Relaxed structures from a DFT study of the aqueous cleavage of the In-O bond of In(OH)F(H2O)-OIn(OH)2(H2O) (a cluster model of In2O3) by H2O2 (keeping its O-O bond); 3 further explicit waters

They can include metastable forms and fragments. Learned potentials proposed many of the starting structures.

The reactants' complex (1 F, 15 H, 2 In and 11 O atoms, singlet), relaxed in B3LYP-D4 in a continuum of water:
29
pbc="F F F"
O -1.608 -2.057 -2.96
In -0.87 -1.653 -1.103
O 1.015 -2.374 -0.539
O -2.177 -1.932 0.48
O -0.197 0.335 -0.734
In 0.285 0.963 1.319
O -0.256 2.934 0.824
O 2.449 1.233 0.706
F 0.699 1.335 3.315
O 2.762 -0.555 -1.263
O 1.984 0.112 -2.281
O 1.096 -1.11 1.743
O -1.754 0.188 1.901
O -1.724 2.551 -1.337
H -0.893 -1.974 -3.611
H 1.132 -3.331 -0.633
H -0.82 1.017 -1.085
H -3.089 -2.053 0.174
H -0.582 3.406 1.604
H 2.607 2.104 0.306
H 2.674 0.563 0
H 2.186 -1.351 -1.024
H 1.155 0.352 -1.776
H 1.115 -1.708 0.93
H 0.559 -1.573 2.406
H -1.822 -0.029 2.844
H -1.99 -0.662 1.387
H -2.659 2.442 -1.106
H -1.272 2.829 -0.486

The products' complex (1 F, 15 H, 2 In and 11 O atoms, singlet), relaxed in B3LYP-D4 in a continuum of water:
29
pbc="F F F"
O -0.426 -2.023 0.315
In 0.29 -1.817 -1.642
O 2.194 -1.043 -1.18
O 0.132 -3.413 -2.906
O -0.617 -0.082 -2.361
In 0.32 1.72 1.182
O -1.074 3.206 1.582
O -1.375 0.313 0.984
F 2.033 2.869 1.384
O 1.795 -0.026 1.031
O 1.491 -1.158 1.871
O 0.465 1.889 -1.046
O 0.481 0.918 3.33
O -2.839 0.834 -1.201
H -0.937 -2.832 0.469
H 2.867 -1.738 -1.122
H -0.533 0.002 -3.323
H 0.51 -4.197 -2.477
H -0.619 4.056 1.68
H -1.078 -0.622 0.761
H -1.991 0.567 0.242
H 2.023 -0.455 0.063
H 0.734 -1.604 1.368
H 1.381 1.985 -1.354
H 0.062 1.129 -1.589
H 0.772 -0.014 3.2
H -0.378 0.869 3.782
H -2.1 0.447 -1.746
H -3.582 0.22 -1.298

An intermediate (1 F, 15 H, 2 In and 11 O atoms, singlet), relaxed in B3LYP-D4 in a continuum of water:
29
pbc="F F F"
O 2.595 2.089 -0.629
In 0.892 1.982 -1.813
O 0.746 0.017 -2.492
O 0.38 3.422 -3.158
O -0.487 1.677 -0.209
In -0.154 0.091 1.206
O -2.007 -0.887 0.415
O 1.768 1.151 1.618
F -1.178 1.022 2.783
O 0.235 -1.493 2.619
O -0.218 -1.14 3.964
O -1.777 -0.915 -2.251
O -1.614 -3.207 1.759
O 1.022 -1.218 -0.218
H 2.94 2.994 -0.581
H 1.299 -0.179 -3.264
H -1.199 -3.939 1.278
H 0.723 4.277 -2.853
H -1.965 -0.933 -0.584
H 2.166 1.549 0.76
H 2.442 0.558 1.989
H -0.87 -0.549 -2.432
H -0.696 -0.29 3.81
H -2.008 -1.819 0.758
H -2.393 -0.296 -2.673
H -1.406 1.664 -0.518
H -0.857 -2.677 2.144
H 0.976 -0.84 -1.157
H 0.645 -2.111 -0.267

An intermediate (1 F, 15 H, 2 In and 11 O atoms, singlet), relaxed in B3LYP-D4 in a continuum of water:
29
pbc="F F F"
O -2.513 0.238 -3.173
In -0.772 -0.235 -2.223
O -0.312 -2.259 -2.092
O 1.019 0.727 -2.681
O -0.763 0.199 -0.141
In 0.98 -0.274 1.083
O -0.436 -0.842 2.738
O 0.866 -2.296 0.178
F 2.555 -0.991 2.209
O 3.023 1.62 -0.353
O 2.445 0.327 -0.645
O -2.57 -1.303 1.224
O -0.984 2.836 0.611
O 1.262 1.778 1.561
H -2.497 1.177 -3.42
H 0.398 -2.347 -0.739
H -1.641 2.978 1.308
H 1.407 0.407 -3.51
H -1.318 -1.093 2.335
H 1.733 -2.719 0.079
H -1.11 -2.809 -2.112
H 2.438 1.91 0.417
H 1.9 0.495 -1.523
H -0.138 -1.609 3.254
H -2.064 -0.729 0.594
H -3.376 -0.809 1.436
H -0.993 1.144 0.041
H 1.606 1.898 2.458
H -0.144 2.581 1.086

An intermediate (1 F, 15 H, 2 In and 11 O atoms, singlet), relaxed in B3LYP-D4 in a continuum of water:
29
pbc="F F F"
O -1.781 0.85 -3.596
In -0.341 -0.083 -2.509
O -0.306 -2.113 -2.12
O 1.595 0.614 -2.652
O -0.638 0.333 -0.361
In 1.065 -0.393 1.226
O 2.503 0.4 -0.262
O 1.036 -2.27 0.056
F 2.653 -1.077 2.366
O -0.915 -0.275 3.487
O -0.556 -1.215 2.423
O -2.556 -0.943 0.783
O -0.579 2.808 0.381
O 0.691 1.453 2.214
H -2.585 0.306 -3.593
H 0.705 -3.018 0.58
H -1.409 3.166 0.732
H 1.621 1.519 -3.001
H 2.162 0.54 -1.221
H 0.495 -2.259 -0.818
H 0.094 -2.613 -2.849
H -0.411 0.54 3.221
H 2.882 1.247 0.023
H -1.862 -1.167 1.484
H -2.76 -1.779 0.336
H -1.48 -0.13 -0.01
H -0.735 1.328 -0.164
H 1.483 1.777 2.668
H -0.074 2.453 1.176

A reactant or product on its own (1 F, 4 H, 1 In and 4 O atoms, singlet), relaxed in B3LYP-D4 in a continuum of water:
10
pbc="F F F"
O -0.748 1.091 1.695
O -0.479 1.67 0.386
In 0.507 0.237 -0.769
O 0.122 -0.291 -2.685
O 0.012 -1.373 0.685
F 2.506 0.295 -0.452
H -0.03 1.456 2.243
H -0.824 -0.165 -2.862
H -0.445 -0.881 1.402
H -0.62 -2.038 0.357
